Relaxed structures from a DFT study of these cases:
- (cyclopentadienyl)tris(dimethylamido)hafnium adsorbed on a full inhibitor layer of methanethiol (bound by MeSH + OH* → CH3S* + H2O; 3.3 per nm²) on amorphous HfO2 with 6.7 OH per nm²
- the reaction [CH3S]* + HfCp(NMe2)3 → NMe2* + [CH3S]Hf(C5H5)(NMe2)2 (HfCp(NMe2)3 = (cyclopentadienyl)tris(dimethylamido)hafnium) at a full inhibitor layer of methanethiol (bound by MeSH + OH* → CH3S* + H2O; 3.3 per nm²) on amorphous HfO2 with 6.7 OH per nm²
- the reaction O-H* + HfCp(NMe2)3 → O-Hf(C5H5)(NMe2)2* + HNMe2 (HfCp(NMe2)3 = (cyclopentadienyl)tris(dimethylamido)hafnium) at a full inhibitor layer of methanethiol (bound by MeSH + OH* → CH3S* + H2O; 3.3 per nm²) on amorphous HfO2 with 6.7 OH per nm²
- (cyclopentadienyl)tris(dimethylamido)hafnium adsorbed on a full inhibitor layer of methanethiol (bound by MeSH + OH* → CH3S* + H2O; 3.3 per nm²), less one molecule per cell, on amorphous HfO2 with 6.7 OH per nm²
- the reaction O-H* + HfCp(NMe2)3 → O-Hf(C5H5)(NMe2)2* + HNMe2 (HfCp(NMe2)3 = (cyclopentadienyl)tris(dimethylamido)hafnium) at a full inhibitor layer of methanethiol (bound by MeSH + OH* → CH3S* + H2O; 3.3 per nm²), less one molecule per cell, on amorphous HfO2 with 6.7 OH per nm²
- the reaction [CH3S]* + HfCp(NMe2)3 → NMe2* + [CH3S]Hf(C5H5)(NMe2)2 (HfCp(NMe2)3 = (cyclopentadienyl)tris(dimethylamido)hafnium) at a full inhibitor layer of methanethiol (bound by MeSH + OH* → CH3S* + H2O; 3.3 per nm²), less one molecule per cell, on amorphous HfO2 with 6.7 OH per nm²

They can include metastable forms and reference structures, such as a clean host or a free molecule. Learned potentials proposed many of the starting structures, and made any amorphous part.

A slab (C15H45Hf29N3O59S4), relaxed in r2SCAN+rVV10 with the first 49 atoms held:
155
Lattice="11.0452 0 0 -0.3012 10.8186 0 0 0 32.5" pbc="T T F"
H 3.936 6.808 6
O 4.147 7.473 6.655
H 0.503 1.544 7.021
H 2.618 3.776 7.005
O 1.034 0.885 7.479
O 1.971 3.436 7.627
H 6.892 8.544 7.691
O 1.544 9.102 7.869
O 9.528 8.735 8.066
Hf 3.057 7.979 8.209
H 4.377 10.627 8.22
O 2.018 6.307 8.3
O 4.565 9.685 8.312
O 6.901 8.257 8.61
Hf -0.088 9.996 8.559
O 10.165 4.413 8.75
Hf 2.333 1.742 8.914
O 4.261 1.958 8.916
Hf 1.026 4.792 8.981
H 6.879 6.044 8.958
O 9.872 0.572 9.287
O 6.962 5.309 9.578
O 7.571 2.533 9.751
Hf 8.725 8.243 9.782
O 1.72 0.124 9.932
Hf 5.617 9.168 10.042
O 1.548 3.061 10.13
Hf 8.717 4.309 10.109
O 3.958 7.954 10.117
Hf 5.618 2.347 10.356
O 9.403 6.454 10.389
O 10.53 9.066 10.431
O 5.564 0.263 10.567
Hf 8.797 1.012 10.78
O 7.66 9.826 10.836
O 0.983 5.385 10.872
O 5.046 4.194 10.951
O 6.887 7.56 10.973
O 9.74 2.813 11.216
Hf 6.206 5.764 11.69
O 1.466 8.172 11.661
Hf 0.733 10.249 11.7
Hf -0.152 6.857 11.828
Hf 0.517 3.438 11.92
O 7.726 4.499 11.956
O 4.279 2.079 12.061
O 6.846 1.814 12.203
Hf 3.387 7.977 12.179
O 5.192 9.052 12.168
O 9.971 0.188 12.257
O 1.007 1.499 12.354
O 4.185 6.154 12.363
O 10.278 5.034 12.615
O 2.805 10.186 12.587
Hf 5.132 0.316 12.676
Hf 7.383 8.713 12.736
Hf 4.025 3.961 12.801
O 9.399 8.121 12.797
O 2.041 4.13 13.183
O 6.846 6.861 13.391
O 6.664 10.449 13.539
Hf 7.387 3.187 13.594
O 5.779 4.391 13.608
O 0.424 9.893 13.711
O 0.391 6.849 13.912
Hf 10.779 1.072 13.989
O 8.842 1.793 14.274
O -0.024 3.142 14.251
O 3.03 8.062 14.262
O 3.799 2.786 14.537
O 4.429 0.177 14.635
Hf 10.273 5.12 14.6
Hf 10.129 8.609 14.746
Hf 2.227 10.103 14.735
O 8.269 4.731 14.852
O 7.891 8.697 14.916
O 1.584 1.164 15.043
H 4.855 7.422 15.038
O 6.483 1.94 15.055
Hf 1.932 3.326 15.144
Hf 7.875 0.258 15.152
Hf 7.498 6.653 15.272
O 9.568 10.533 15.341
O 3.27 5.218 15.42
Hf 1.87 6.836 15.413
O 9.513 6.828 15.605
O 5.438 7.046 15.724
O 0.904 8.604 15.841
O 0.811 5.028 15.856
Hf 4.651 1.726 15.993
O 5.383 3.642 16.834
H 6.344 3.642 16.756
O 2.903 2.686 16.932
Hf 4.501 5.562 16.911
H 0.266 2.25 17.042
H 9.601 2.69 17.204
O 3.023 7.1 17.173
S 3.141 10.406 17.167
S 6.718 0.454 17.42
H 10.149 1.025 17.515
H 3.143 8.022 17.469
H 5.616 8.992 17.505
C 10.406 2.076 17.652
H 2.991 3.215 17.754
S 6.899 6.252 17.796
H 8.141 4.169 18.038
H 0.911 10.079 17.959
H 1.705 0.97 18.066
C 6.087 9.668 18.214
C 1.715 10.761 18.223
H 10.063 9.017 18.321
H 7.016 9.235 18.569
H 10.388 4.477 18.706
C 7.683 4.895 18.709
H 8.821 10.226 18.67
H 1.018 3.928 18.764
N 10.639 2.39 19.032
H 5.41 9.838 19.049
C 9.485 9.491 19.135
C 0.021 3.765 19.198
S 3.787 4.747 19.182
H 6.916 4.414 19.315
H 1.804 6.15 19.296
H 1.994 10.615 19.264
H 8.454 5.313 19.352
H 8.86 8.698 19.581
H 7.388 1.964 19.831
C 2.649 5.945 19.949
H 0.771 8.606 19.973
N 10.348 10.118 20.105
H 2.041 2.273 20.203
H 3.173 6.877 20.158
H 0.086 4.034 20.258
Hf 10.347 1.233 20.702
C 0.168 9.141 20.726
C 7.874 1.782 20.779
H 2.293 5.52 20.887
H 7.349 10.399 21.021
C 2.167 2.074 21.267
H 10.639 8.375 21.273
C 8.018 0.521 21.402
H 3.017 1.384 21.379
H 8.583 3.805 21.395
H 0.85 9.621 21.429
C 8.508 2.747 21.599
H 2.458 3.019 21.751
N 0.957 1.52 21.855
C 8.735 0.706 22.609
C 9.037 2.082 22.728
C 1.158 1.268 23.265
H 8.707 10.746 23.306
H 2.015 0.596 23.425
H 9.589 2.545 23.532
H 0.284 0.796 23.714
H 1.372 2.194 23.821

A slab (C15H45Hf29N3O59S4), relaxed in r2SCAN+rVV10 with the first 49 atoms held:
155
Lattice="11.0452 0 0 -0.3012 10.8186 0 0 0 32.5" pbc="T T F"
H 3.936 6.808 6
O 4.147 7.473 6.655
H 0.503 1.544 7.021
H 2.618 3.776 7.005
O 1.034 0.885 7.479
O 1.971 3.436 7.627
H 6.892 8.544 7.691
O 1.544 9.102 7.869
O 9.528 8.735 8.066
Hf 3.057 7.979 8.209
H 4.377 10.627 8.22
O 2.018 6.307 8.3
O 4.565 9.685 8.312
O 6.901 8.257 8.61
Hf -0.088 9.996 8.559
O 10.165 4.413 8.75
Hf 2.333 1.742 8.914
O 4.261 1.958 8.916
Hf 1.026 4.792 8.981
H 6.879 6.044 8.958
O 9.872 0.572 9.287
O 6.962 5.309 9.578
O 7.571 2.533 9.751
Hf 8.725 8.243 9.782
O 1.72 0.124 9.932
Hf 5.617 9.168 10.042
O 1.548 3.061 10.13
Hf 8.717 4.309 10.109
O 3.958 7.954 10.117
Hf 5.618 2.347 10.356
O 9.403 6.454 10.389
O 10.53 9.066 10.431
O 5.564 0.263 10.567
Hf 8.797 1.012 10.78
O 7.66 9.826 10.836
O 0.983 5.385 10.872
O 5.046 4.194 10.951
O 6.887 7.56 10.973
O 9.74 2.813 11.216
Hf 6.206 5.764 11.69
O 1.466 8.172 11.661
Hf 0.733 10.249 11.7
Hf -0.152 6.857 11.828
Hf 0.517 3.438 11.92
O 7.726 4.499 11.956
O 4.279 2.079 12.061
O 6.846 1.814 12.203
Hf 3.387 7.977 12.179
O 5.192 9.052 12.168
O 9.97 0.189 12.257
O 1.007 1.501 12.359
O 4.178 6.151 12.361
O 10.282 5.032 12.615
O 2.801 10.183 12.587
Hf 5.139 0.319 12.677
Hf 7.38 8.714 12.736
Hf 4.021 3.962 12.798
O 9.398 8.118 12.8
O 2.037 4.133 13.187
O 6.827 6.869 13.395
O 6.665 10.449 13.54
Hf 7.378 3.186 13.604
O 5.774 4.393 13.608
O 0.422 9.892 13.709
O 0.395 6.849 13.913
Hf 10.776 1.071 13.989
O 8.835 1.789 14.281
O -0.028 3.139 14.268
O 3.036 8.06 14.262
O 3.795 2.789 14.536
O 4.42 0.176 14.626
Hf 10.276 5.124 14.6
Hf 10.132 8.608 14.748
Hf 2.23 10.09 14.727
O 8.273 4.736 14.837
O 7.896 8.704 14.916
O 6.465 1.928 15.047
O 1.573 1.155 15.056
Hf 1.931 3.317 15.148
H 4.865 7.478 15.116
Hf 7.878 0.249 15.158
Hf 7.497 6.656 15.272
O 9.574 10.539 15.345
O 3.282 5.21 15.447
Hf 1.878 6.835 15.417
O 9.514 6.829 15.604
O 5.451 7.064 15.777
O 0.916 8.604 15.832
O 0.815 5.027 15.861
Hf 4.633 1.718 15.994
O 2.855 2.639 16.929
O 5.336 3.624 16.876
H 6.298 3.595 16.933
Hf 4.496 5.559 16.937
O 3.038 7.127 17.16
S 3.174 10.379 17.172
S 6.734 0.564 17.411
H 3.185 8.054 17.428
H 1.313 0.53 17.565
H 8.255 4.091 17.633
H 2.975 3.212 17.724
S 6.972 6.156 17.773
H 9.855 10.253 17.859
H 10.057 1.602 18.009
H 8.711 8.906 18.014
H 6.145 9.051 18.029
H 10.447 8.603 18.051
C 1.709 10.767 18.166
C 7.963 4.779 18.429
C 9.669 9.314 18.376
H 1.245 9.836 18.484
C 6.269 9.987 18.569
H 1.321 5.66 18.85
H 8.865 5.18 18.889
H 2.311 0.522 19.037
C 10.04 1.959 19.029
S 3.552 4.735 19.133
H 7.38 4.249 19.179
H 7.161 9.943 19.197
H 5.385 10.167 19.177
H 1.083 2.661 19.355
H 7.929 1.588 19.63
C 2.096 5.724 19.613
C 0.08 2.524 19.734
H 2.373 6.767 19.758
N 9.671 9.48 19.816
C 8.913 1.948 19.892
H 8.424 7.79 20.096
H 10.157 7.446 20.168
C 9.39 8.193 20.436
H 1.711 5.319 20.548
H 2.424 9.4 20.782
Hf 10.51 0.319 20.933
H 3.363 0.904 20.959
C 10.672 2.862 21.032
C 9.303 2.513 21.127
N 1.441 0.145 21.413
H 0.841 8.87 21.374
H 2.191 2.111 21.502
H 9.365 8.279 21.523
C 1.637 9.603 21.528
C 2.516 1.082 21.643
H 0.22 3.297 21.823
H 7.503 10.554 21.82
H 8.674 2.64 21.995
H 2.076 9.419 22.52
H 2.912 0.987 22.664
N 9.408 10.589 22.718
C 7.968 10.465 22.808
H 7.673 9.486 23.215
H 7.829 0.418 23.459
H 0.069 10.566 23.925
C 10.032 10.473 24.016
H 9.806 9.501 24.482
H 9.98 0.431 24.712

A slab (C15H45Hf29N3O59S4), relaxed in r2SCAN+rVV10 with the first 49 atoms held:
155
Lattice="11.0452 0 0 -0.3012 10.8186 0 0 0 32.5" pbc="T T F"
H 3.936 6.808 6
O 4.147 7.473 6.655
H 0.503 1.544 7.021
H 2.618 3.776 7.005
O 1.034 0.885 7.479
O 1.971 3.436 7.627
H 6.892 8.544 7.691
O 1.544 9.102 7.869
O 9.528 8.735 8.066
Hf 3.057 7.979 8.209
H 4.377 10.627 8.22
O 2.018 6.307 8.3
O 4.565 9.685 8.312
O 6.901 8.257 8.61
Hf -0.088 9.996 8.559
O 10.165 4.413 8.75
Hf 2.333 1.742 8.914
O 4.261 1.958 8.916
Hf 1.026 4.792 8.981
H 6.879 6.044 8.958
O 9.872 0.572 9.287
O 6.962 5.309 9.578
O 7.571 2.533 9.751
Hf 8.725 8.243 9.782
O 1.72 0.124 9.932
Hf 5.617 9.168 10.042
O 1.548 3.061 10.13
Hf 8.717 4.309 10.109
O 3.958 7.954 10.117
Hf 5.618 2.347 10.356
O 9.403 6.454 10.389
O 10.53 9.066 10.431
O 5.564 0.263 10.567
Hf 8.797 1.012 10.78
O 7.66 9.826 10.836
O 0.983 5.385 10.872
O 5.046 4.194 10.951
O 6.887 7.56 10.973
O 9.74 2.813 11.216
Hf 6.206 5.764 11.69
O 1.466 8.172 11.661
Hf 0.733 10.249 11.7
Hf -0.152 6.857 11.828
Hf 0.517 3.438 11.92
O 7.726 4.499 11.956
O 4.279 2.079 12.061
O 6.846 1.814 12.203
Hf 3.387 7.977 12.179
O 5.192 9.052 12.168
O 9.971 0.189 12.257
O 1.008 1.502 12.36
O 4.179 6.151 12.36
O 10.282 5.032 12.615
O 2.801 10.183 12.588
Hf 5.138 0.318 12.678
Hf 7.38 8.713 12.736
Hf 4.021 3.962 12.799
O 9.398 8.118 12.799
O 2.037 4.133 13.187
O 6.829 6.868 13.394
O 6.665 10.449 13.539
Hf 7.378 3.185 13.603
O 5.774 4.393 13.608
O 0.422 9.892 13.709
O 0.394 6.849 13.913
Hf 10.777 1.072 13.99
O 8.836 1.789 14.281
O -0.028 3.139 14.269
O 3.036 8.06 14.263
O 3.793 2.787 14.536
O 4.419 0.176 14.628
Hf 10.275 5.124 14.6
Hf 10.131 8.608 14.747
Hf 2.228 10.09 14.729
O 8.273 4.736 14.837
O 7.896 8.703 14.915
O 6.463 1.926 15.044
O 1.572 1.154 15.057
Hf 1.931 3.319 15.149
H 4.864 7.475 15.108
Hf 7.878 0.25 15.156
Hf 7.496 6.655 15.271
O 9.573 10.538 15.344
O 3.28 5.21 15.444
Hf 1.877 6.835 15.417
O 9.513 6.829 15.604
O 5.448 7.062 15.77
O 0.915 8.604 15.833
O 0.814 5.027 15.861
Hf 4.634 1.718 15.994
O 2.857 2.641 16.929
O 5.338 3.625 16.875
H 6.299 3.595 16.942
Hf 4.496 5.56 16.933
O 3.037 7.124 17.162
S 3.176 10.377 17.175
S 6.735 0.567 17.409
H 3.183 8.052 17.429
H 1.335 0.558 17.595
H 2.973 3.213 17.726
H 8.259 4.113 17.667
S 6.963 6.17 17.772
H 9.892 10.245 17.855
H 10.091 1.598 17.999
H 8.719 8.92 17.995
H 6.161 9.056 18.039
H 10.449 8.586 18.074
C 1.719 10.767 18.18
C 9.677 9.314 18.375
C 7.947 4.802 18.454
H 1.239 9.836 18.475
C 6.276 9.996 18.575
H 8.836 5.208 18.933
H 1.35 5.695 18.905
C 10.066 1.965 19.016
H 2.333 0.493 19.066
S 3.571 4.728 19.135
H 7.349 4.272 19.193
H 7.167 9.963 19.204
H 5.388 10.173 19.179
H 1.115 2.639 19.366
H 7.941 1.629 19.591
C 0.105 2.519 19.732
C 2.14 5.734 19.654
H 2.44 6.769 19.807
N 9.648 9.492 19.813
C 8.927 1.976 19.864
H 8.373 7.819 20.071
H 10.099 7.455 20.196
C 9.335 8.214 20.436
H 1.767 5.324 20.591
H 2.36 9.356 20.824
Hf 10.482 0.331 20.933
H 3.335 0.858 20.992
C 10.684 2.872 21.021
C 9.309 2.546 21.1
N 1.402 0.126 21.447
H 0.765 8.857 21.412
H 9.28 8.31 21.521
H 2.182 2.079 21.55
C 1.575 9.575 21.567
C 2.493 1.043 21.681
H 0.228 3.305 21.816
H 7.442 10.65 21.751
H 8.67 2.687 21.959
H 2.006 9.386 22.561
H 2.894 0.934 22.7
C 7.88 10.522 22.748
N 9.324 10.617 22.696
H 7.554 9.539 23.119
H 7.739 0.466 23.409
H -0.043 10.526 23.938
C 9.916 10.451 24.003
H 9.662 9.47 24.435
H 9.863 0.396 24.714

A slab (C4H22Hf28O59S4), relaxed in r2SCAN+rVV10 with the first 49 atoms held:
117
Lattice="11.0452 0 0 -0.3012 10.8186 0 0 0 27.5" pbc="T T F"
H 3.936 6.808 6
O 4.147 7.473 6.655
H 0.503 1.544 7.021
H 2.618 3.776 7.005
O 1.034 0.885 7.479
O 1.971 3.436 7.627
H 6.892 8.544 7.691
O 1.544 9.102 7.869
O 9.528 8.735 8.066
Hf 3.057 7.979 8.209
H 4.377 10.627 8.22
O 2.018 6.307 8.3
O 4.565 9.685 8.312
O 6.901 8.257 8.61
Hf -0.088 9.996 8.559
O 10.165 4.413 8.75
Hf 2.333 1.742 8.914
O 4.261 1.958 8.916
Hf 1.026 4.792 8.981
H 6.879 6.044 8.958
O 9.872 0.572 9.287
O 6.962 5.309 9.578
O 7.571 2.533 9.751
Hf 8.725 8.243 9.782
O 1.72 0.124 9.932
Hf 5.617 9.168 10.042
O 1.548 3.061 10.13
Hf 8.717 4.309 10.109
O 3.958 7.954 10.117
Hf 5.618 2.347 10.356
O 9.403 6.454 10.389
O 10.53 9.066 10.431
O 5.564 0.263 10.567
Hf 8.797 1.012 10.78
O 7.66 9.826 10.836
O 0.983 5.385 10.872
O 5.046 4.194 10.951
O 6.887 7.56 10.973
O 9.74 2.813 11.215
Hf 6.206 5.764 11.69
O 1.466 8.172 11.661
Hf 0.733 10.249 11.7
Hf -0.152 6.857 11.828
Hf 0.517 3.438 11.92
O 7.726 4.499 11.956
O 4.279 2.079 12.061
O 6.846 1.814 12.203
Hf 3.387 7.977 12.179
O 5.192 9.052 12.168
O 9.97 0.188 12.259
O 1.006 1.499 12.358
O 4.178 6.151 12.358
O 10.28 5.032 12.611
O 2.803 10.185 12.59
Hf 5.132 0.316 12.681
Hf 7.379 8.715 12.736
Hf 4.024 3.962 12.8
O 9.397 8.117 12.798
O 2.04 4.133 13.184
O 6.825 6.869 13.395
O 6.66 10.448 13.541
Hf 7.38 3.185 13.599
O 5.776 4.394 13.609
O 0.424 9.891 13.71
O 0.397 6.847 13.909
Hf 10.777 1.07 13.991
O 8.839 1.794 14.28
O -0.025 3.14 14.26
O 3.034 8.063 14.265
O 3.797 2.779 14.532
O 4.421 0.164 14.642
Hf 10.277 5.123 14.594
Hf 10.132 8.609 14.745
Hf 2.225 10.09 14.739
O 8.275 4.736 14.835
O 7.896 8.702 14.915
O 6.464 1.932 15.046
O 1.573 1.159 15.053
Hf 1.933 3.32 15.141
H 4.873 7.489 15.132
Hf 7.88 0.255 15.154
Hf 7.501 6.657 15.268
O 9.573 10.534 15.346
O 3.286 5.212 15.43
Hf 1.88 6.83 15.413
O 9.517 6.828 15.603
O 5.46 7.073 15.79
O 0.91 8.597 15.837
O 0.815 5.024 15.855
Hf 4.633 1.716 15.997
H 6.316 3.601 16.827
O 2.87 2.664 16.922
O 5.353 3.617 16.85
Hf 4.509 5.548 16.923
O 3.036 7.108 17.161
S 3.114 10.405 17.207
S 6.749 0.517 17.414
H 8.311 4.085 17.533
H 3.154 8.028 17.461
H 1.356 0.748 17.644
H 2.968 3.207 17.739
H 5.822 9.017 17.733
S 6.995 6.115 17.764
C 1.619 10.797 18.165
C 6.296 9.779 18.347
H 1.024 9.89 18.252
C 7.968 4.701 18.366
H 7.286 9.447 18.652
H 8.836 5.082 18.899
H 7.354 4.106 19.041
H 1.493 5.809 19.043
S 3.664 4.722 19.143
H 2.213 0.337 19.151
H 5.683 9.967 19.226
C 2.31 5.774 19.76
H 2.669 6.785 19.941
H 1.956 5.346 20.696

A slab (C4H22Hf28O59S4), relaxed in r2SCAN+rVV10 with the first 49 atoms held:
117
Lattice="11.0452 0 0 -0.3012 10.8186 0 0 0 27.5" pbc="T T F"
H 3.936 6.808 6
O 4.147 7.473 6.655
H 0.503 1.544 7.021
H 2.618 3.776 7.005
O 1.034 0.885 7.479
O 1.971 3.436 7.627
H 6.892 8.544 7.691
O 1.544 9.102 7.869
O 9.528 8.735 8.066
Hf 3.057 7.979 8.209
H 4.377 10.627 8.22
O 2.018 6.307 8.3
O 4.565 9.685 8.312
O 6.901 8.257 8.61
Hf -0.088 9.996 8.559
O 10.165 4.413 8.75
Hf 2.333 1.742 8.914
O 4.261 1.958 8.916
Hf 1.026 4.792 8.981
H 6.879 6.044 8.958
O 9.872 0.572 9.287
O 6.962 5.309 9.578
O 7.571 2.533 9.751
Hf 8.725 8.243 9.782
O 1.72 0.124 9.932
Hf 5.617 9.168 10.042
O 1.548 3.061 10.13
Hf 8.717 4.309 10.109
O 3.958 7.954 10.117
Hf 5.618 2.347 10.356
O 9.403 6.454 10.389
O 10.53 9.066 10.431
O 5.564 0.263 10.567
Hf 8.797 1.012 10.78
O 7.66 9.826 10.836
O 0.983 5.385 10.872
O 5.046 4.194 10.951
O 6.887 7.56 10.973
O 9.74 2.813 11.215
Hf 6.206 5.764 11.69
O 1.466 8.172 11.661
Hf 0.733 10.249 11.7
Hf -0.152 6.857 11.828
Hf 0.517 3.438 11.92
O 7.726 4.499 11.956
O 4.279 2.079 12.061
O 6.846 1.814 12.203
Hf 3.387 7.977 12.179
O 5.192 9.052 12.168
O 9.97 0.188 12.258
O 1.006 1.5 12.358
O 4.178 6.152 12.359
O 10.28 5.032 12.612
O 2.803 10.186 12.59
Hf 5.129 0.315 12.68
Hf 7.379 8.715 12.736
Hf 4.024 3.962 12.8
O 9.397 8.117 12.798
O 2.04 4.133 13.184
O 6.826 6.869 13.394
O 6.659 10.449 13.542
Hf 7.38 3.186 13.598
O 5.775 4.395 13.61
O 0.424 9.891 13.71
O 0.397 6.847 13.91
Hf 10.776 1.071 13.991
O 8.839 1.796 14.279
O -0.025 3.14 14.262
O 3.035 8.064 14.264
O 3.797 2.778 14.533
O 4.42 0.163 14.643
Hf 10.279 5.123 14.595
Hf 10.131 8.609 14.744
Hf 2.224 10.089 14.74
O 8.277 4.735 14.834
O 7.895 8.701 14.914
O 6.465 1.936 15.049
O 1.573 1.157 15.052
Hf 1.935 3.316 15.143
H 4.875 7.494 15.137
Hf 7.878 0.259 15.154
Hf 7.5 6.656 15.267
O 9.571 10.535 15.345
O 3.288 5.212 15.432
Hf 1.881 6.831 15.413
O 9.516 6.828 15.601
O 5.462 7.073 15.792
O 0.911 8.598 15.836
O 0.818 5.025 15.858
Hf 4.631 1.713 15.998
H 6.313 3.6 16.815
O 2.866 2.658 16.921
O 5.35 3.612 16.858
Hf 4.507 5.547 16.924
O 3.04 7.111 17.156
S 3.109 10.406 17.21
S 6.746 0.503 17.414
H 8.314 4.068 17.506
H 3.16 8.03 17.46
H 1.327 0.718 17.615
H 2.976 3.208 17.735
H 5.838 8.989 17.659
S 6.998 6.096 17.764
C 1.609 10.798 18.159
C 7.964 4.668 18.348
C 6.29 9.739 18.304
H 1.033 9.881 18.278
H 7.278 9.409 18.62
H 8.827 5.038 18.898
H 1.399 5.684 18.876
H 7.343 4.062 19.005
H 2.197 0.376 19.131
S 3.616 4.726 19.131
H 5.657 9.894 19.174
C 2.169 5.709 19.645
H 2.456 6.742 19.832
H 1.782 5.271 20.563

A slab (C15H45Hf29N3O59S4), relaxed in r2SCAN+rVV10 with the first 49 atoms held:
155
Lattice="11.0452 0 0 -0.3012 10.8186 0 0 0 32.5" pbc="T T F"
H 3.936 6.808 6
O 4.147 7.473 6.655
H 0.503 1.544 7.021
H 2.618 3.776 7.005
O 1.034 0.885 7.479
O 1.971 3.436 7.627
H 6.892 8.544 7.691
O 1.544 9.102 7.869
O 9.528 8.735 8.066
Hf 3.057 7.979 8.209
H 4.377 10.627 8.22
O 2.018 6.307 8.3
O 4.565 9.685 8.312
O 6.901 8.257 8.61
Hf -0.088 9.996 8.559
O 10.165 4.413 8.75
Hf 2.333 1.742 8.914
O 4.261 1.958 8.916
Hf 1.026 4.792 8.981
H 6.879 6.044 8.958
O 9.872 0.572 9.287
O 6.962 5.309 9.578
O 7.571 2.533 9.751
Hf 8.725 8.243 9.782
O 1.72 0.124 9.932
Hf 5.617 9.168 10.042
O 1.548 3.061 10.13
Hf 8.717 4.309 10.109
O 3.958 7.954 10.117
Hf 5.618 2.347 10.356
O 9.403 6.454 10.389
O 10.53 9.066 10.431
O 5.564 0.263 10.567
Hf 8.797 1.012 10.78
O 7.66 9.826 10.836
O 0.983 5.385 10.872
O 5.046 4.194 10.951
O 6.887 7.56 10.973
O 9.74 2.813 11.216
Hf 6.206 5.764 11.69
O 1.466 8.172 11.661
Hf 0.733 10.249 11.7
Hf -0.152 6.857 11.828
Hf 0.517 3.438 11.92
O 7.726 4.499 11.956
O 4.279 2.079 12.061
O 6.846 1.814 12.203
Hf 3.387 7.977 12.179
O 5.192 9.052 12.168
O 9.988 0.192 12.252
O 1.02 1.507 12.377
O 4.188 6.143 12.377
O 10.28 5.029 12.599
O 2.81 10.19 12.581
Hf 5.124 0.304 12.681
Hf 7.376 8.709 12.735
Hf 4.022 3.947 12.83
O 9.396 8.124 12.788
O 2.037 4.12 13.184
O 6.833 6.854 13.386
O 6.669 10.453 13.525
Hf 7.43 3.189 13.569
O 5.782 4.335 13.641
O 0.447 9.91 13.711
O 0.391 6.869 13.891
Hf 10.803 1.076 14.002
O 3.045 8.076 14.249
O 8.861 1.77 14.266
O -0.024 3.155 14.286
O 4.436 0.158 14.644
O 3.75 2.754 14.636
Hf 10.275 5.153 14.582
Hf 10.145 8.597 14.73
Hf 2.249 10.113 14.737
O 8.288 4.742 14.787
O 7.886 8.708 14.908
Hf 7.927 0.2 15.138
O 1.563 1.168 15.129
O 6.542 1.932 15.06
H 4.865 7.375 15.11
Hf 1.892 3.367 15.194
Hf 7.494 6.619 15.263
O 9.603 10.516 15.346
O 3.235 5.168 15.407
Hf 1.902 6.837 15.404
O 9.507 6.839 15.59
O 0.789 5.088 15.841
O 5.457 6.947 15.754
O 0.925 8.608 15.811
Hf 4.834 1.774 15.983
Hf 4.52 5.397 16.915
O 4.92 3.477 16.998
H 7.486 3.515 17.131
O 3.082 7.103 17.096
S 3.13 10.369 17.233
H 1.833 1.973 17.298
H 10.699 2.515 17.284
O 2.04 2.92 17.326
S 6.816 0.364 17.415
H 3.291 8.017 17.355
H 5.821 8.856 17.481
H 10.551 0.793 17.68
S 7.004 5.81 17.681
H 0.895 9.636 17.688
C 7.8 4.197 17.917
H 8.874 4.352 17.906
H -0.001 4.615 18.002
C 10.428 1.812 18.075
C 6.321 9.535 18.169
H 9.358 1.942 18.281
H 0.994 7.054 18.263
C 1.634 10.179 18.273
H 7.303 9.144 18.435
H 1.532 0.321 18.594
H 3.463 1.385 18.884
H 7.509 3.807 18.89
C 0.056 5.138 18.958
C 0.36 6.548 18.974
H 5.717 9.645 19.069
H 5.218 2.869 19.182
H 1.898 9.591 19.151
N 0.16 2.033 19.287
S 3.767 5.129 19.334
Hf 1.612 3.462 19.596
H 4.405 7.429 19.557
H 2.634 7.233 19.749
N 3.471 1.851 19.794
C 4.872 2.27 20.019
C 10.158 4.927 20.039
C 3.611 6.819 19.989
C 10.753 7.128 20.043
H 10.668 0.155 20.11
H 5.516 1.389 20.12
C 10.61 1.232 20.342
H 9.672 3.993 20.279
H -0.226 8.169 20.339
H 9.542 1.47 20.46
H 3.462 10.737 20.629
C 9.987 6.124 20.704
H 2.107 0.546 20.772
C 3.16 0.816 20.8
H 4.921 2.863 20.931
H 1.601 5.56 21.065
H 3.748 6.782 21.068
H 0.047 1.405 21.3
N 1.615 3.501 21.623
H 9.376 6.275 21.585
H 3.402 1.213 21.783
C 1.666 4.922 21.956
H 2.596 5.173 22.485
H 0.808 5.209 22.576
H 1.462 1.672 22.665
C 1.544 2.741 22.846
H 0.67 3.047 23.44
H 2.431 2.907 23.477
